Relaxed crystal structures

GdNiSn2 (Pnma), relaxed in r2SCAN:
{"group": "Pnma", "cell": {"a": 16.095, "b": 4.434, "c": 14.751}, "sites": [["Gd", "4c", 0.1225, 0.25, 0.2335], ["Gd", "4c", 0.1511, 0.25, 0.9749], ["Gd", "4c", 0.3561, 0.25, 0.1101], ["Ni", "4c", 0.1999, 0.25, 0.7527], ["Ni", "4c", 0.2009, 0.25, 0.46], ["Ni", "4c", 0.4495, 0.25, 0.6036], ["Sn", "4c", 0.0386, 0.25, 0.7485], ["Sn", "4c", 0.0452, 0.25, 0.4539], ["Sn", "4c", 0.2867, 0.25, 0.6094], ["Sn", "4c", 0.3117, 0.25, 0.328], ["Sn", "4c", 0.3275, 0.25, 0.8765], ["Sn", "4c", 0.4786, 0.25, 0.422]]}

Mn2NiSn (F-43m), relaxed in r2SCAN:
{"group": "F-43m", "cell": {"a": 6.191}, "sites": [["Sn", "4a", 0, 0, 0], ["Mn", "4b", 0.5, 0.5, 0.5], ["Mn", "4c", 0.25, 0.25, 0.25], ["Ni", "4d", 0.75, 0.75, 0.75]]}

Mn7Ni17Sn8 (Fm-3m), relaxed in r2SCAN:
{"group": "Fm-3m", "cell": {"a": 12.006}, "sites": [["Ni", "4a", 0, 0, 0], ["Mn", "4b", 0.5, 0.5, 0.5], ["Mn", "24d", 0, 0.25, 0.25], ["Sn", "24e", 0.246, 0, 0], ["Sn", "8c", 0.25, 0.25, 0.25], ["Ni", "32f", 0.1253, 0.1253, 0.1253], ["Ni", "32f", 0.3764, 0.3764, 0.3764]]}

CrNi23Sn8 (Amm2), relaxed in r2SCAN:
{"group": "Amm2", "cell": {"a": 4.225, "b": 10.557, "c": 18.19}, "sites": [["Cr", "2a", 0, 0, 0.9255], ["Ni", "2a", 0, 0, 0.42], ["Ni", "4d", 0, 0.25, 0.1708], ["Ni", "4d", 0, 0.124, 0.0417], ["Ni", "4d", 0, 0.1187, 0.541], ["Ni", "4d", 0, 0.3688, 0.291], ["Ni", "4d", 0, 0.1299, 0.2889], ["Sn", "2a", 0, 0, 0.1659], ["Sn", "2a", 0, 0, 0.6677], ["Sn", "4d", 0, 0.2423, 0.4167], ["Ni", "2b", 0.5, 0, 0.077], ["Ni", "2b", 0.5, 0, 0.5808], ["Ni", "4e", 0.5, 0.2505, 0.8297], ["Ni", "4e", 0.5, 0.122, 0.958], ["Ni", "4e", 0.5, 0.1178, 0.4609], ["Ni", "4e", 0.5, 0.3701, 0.7093], ["Ni", "4e", 0.5, 0.1321, 0.7092], ["Sn", "2b", 0.5, 0, 0.8287], ["Sn", "2b", 0.5, 0, 0.3328], ["Sn", "4e", 0.5, 0.2492, 0.5833]]}

MnNi23Sn8 (Amm2), relaxed in r2SCAN:
{"group": "Amm2", "cell": {"a": 4.224, "b": 10.567, "c": 18.178}, "sites": [["Mn", "2a", 0, 0, 0.9278], ["Ni", "2a", 0, 0, 0.4201], ["Ni", "4d", 0, 0.2502, 0.1711], ["Ni", "4d", 0, 0.1241, 0.0419], ["Ni", "4d", 0, 0.1187, 0.5413], ["Ni", "4d", 0, 0.3696, 0.2919], ["Ni", "4d", 0, 0.1298, 0.2889], ["Sn", "2a", 0, 0, 0.1659], ["Sn", "2a", 0, 0, 0.6681], ["Sn", "4d", 0, 0.2417, 0.4165], ["Ni", "2b", 0.5, 0, 0.0754], ["Ni", "2b", 0.5, 0, 0.5809], ["Ni", "4e", 0.5, 0.251, 0.8294], ["Ni", "4e", 0.5, 0.1246, 0.9573], ["Ni", "4e", 0.5, 0.1178, 0.4609], ["Ni", "4e", 0.5, 0.3704, 0.709], ["Ni", "4e", 0.5, 0.1318, 0.7094], ["Sn", "2b", 0.5, 0, 0.8291], ["Sn", "2b", 0.5, 0, 0.3327], ["Sn", "4e", 0.5, 0.2489, 0.5834]]}
